Relaxed surfaces of Ni2NbSn (Fm-3m)

Miller indices refer to the conventional cell with roughly a = 6.2 Å. A slab's termination, or an adsorbate's site, needn't be the most stable one. Unless it was free, the lattice is the bulk crystal's, which may come from another functional.

A (110) slab (4 Nb, 8 Ni and 4 Sn atoms), relaxed in RPBE:
16
Lattice="4.4165 0 0 0 6.2459 0 0 0 21.4047" pbc="T T F"
Sn 0 3.123 7.004
Nb 0 0 7.452
Ni 2.208 1.403 7.609
Ni 2.208 4.843 7.609
Ni 0 1.644 9.34
Ni 0 4.602 9.34
Nb 2.208 3.123 9.56
Sn 2.208 0 9.786
Sn 0 3.123 11.619
Nb 0 0 11.845
Ni 2.208 1.479 12.065
Ni 2.208 4.767 12.065
Ni 0 1.72 13.795
Ni 0 4.526 13.795
Nb 2.208 3.123 13.953
Sn 2.208 0 14.401

A (110) slab with CO added as an adsorbate (1 C, 8 Nb, 16 Ni, 1 O and 8 Sn atoms), relaxed in RPBE with the first 16 atoms held:
34
Lattice="4.4165 6.2459 0 -4.4165 6.2459 0 0 0 21.4047" pbc="T T F"
Sn 0 3.123 5.754
Sn 0 9.369 5.754
Nb 0 0 6.202
Nb 0 6.246 6.202
Ni -2.208 4.843 6.359
Ni 2.208 4.843 6.359
Ni -2.208 7.649 6.359
Ni 2.208 7.649 6.359
Ni 0 1.644 8.09
Ni 0 4.602 8.09
Ni 0 7.89 8.09
Ni 0 10.848 8.09
Nb -2.208 3.123 8.31
Nb 2.208 3.123 8.31
Sn -2.208 6.246 8.536
Sn 2.208 6.246 8.536
Sn -0.009 3.123 10.348
Sn -0.012 9.369 10.405
Nb 0.001 6.326 10.523
Nb 0.001 12.411 10.523
Ni -2.193 4.606 10.819
Ni 2.17 4.648 10.773
Ni -2.247 7.843 10.773
Ni 2.224 7.886 10.819
Ni 0.032 1.516 12.412
Ni 0.033 4.729 12.412
Ni 0.031 7.99 12.583
Ni 0.031 10.747 12.583
Nb 2.015 3.123 12.876
Nb -2.112 3.123 12.972
Sn 2.231 6.237 13.007
Sn -2.185 6.254 13.007
C 0.119 3.123 13.823
O -0.856 3.123 14.687

A (110) slab with CO added as an adsorbate (1 C, 8 Nb, 16 Ni, 1 O and 8 Sn atoms), relaxed in RPBE with the first 16 atoms held:
34
Lattice="4.4165 6.2459 0 -4.4165 6.2459 0 0 0 21.4047" pbc="T T F"
Sn 0 3.123 5.754
Sn 0 9.369 5.754
Nb 0 0 6.202
Nb 0 6.246 6.202
Ni -2.208 4.843 6.359
Ni 2.208 4.843 6.359
Ni -2.208 7.649 6.359
Ni 2.208 7.649 6.359
Ni 0 1.644 8.09
Ni 0 4.602 8.09
Ni 0 7.89 8.09
Ni 0 10.848 8.09
Nb -2.208 3.123 8.31
Nb 2.208 3.123 8.31
Sn -2.208 6.246 8.536
Sn 2.208 6.246 8.536
Sn -0.036 3.123 10.373
Sn 0.036 9.369 10.377
Nb 0 6.249 10.607
Nb 0 12.488 10.607
Ni 2.205 4.663 10.784
Ni -2.201 4.82 10.779
Ni 2.216 7.671 10.779
Ni -2.212 7.829 10.784
Ni -0.011 1.705 12.54
Ni -0.011 4.54 12.54
Ni -0.014 7.959 12.554
Ni -0.014 10.779 12.554
Nb 2.204 3.123 12.746
Nb -2.205 3.123 12.773
Sn 2.191 6.226 13.097
Sn -2.226 6.265 13.097
C -1.697 3.123 14.847
O -1.464 3.123 15.985
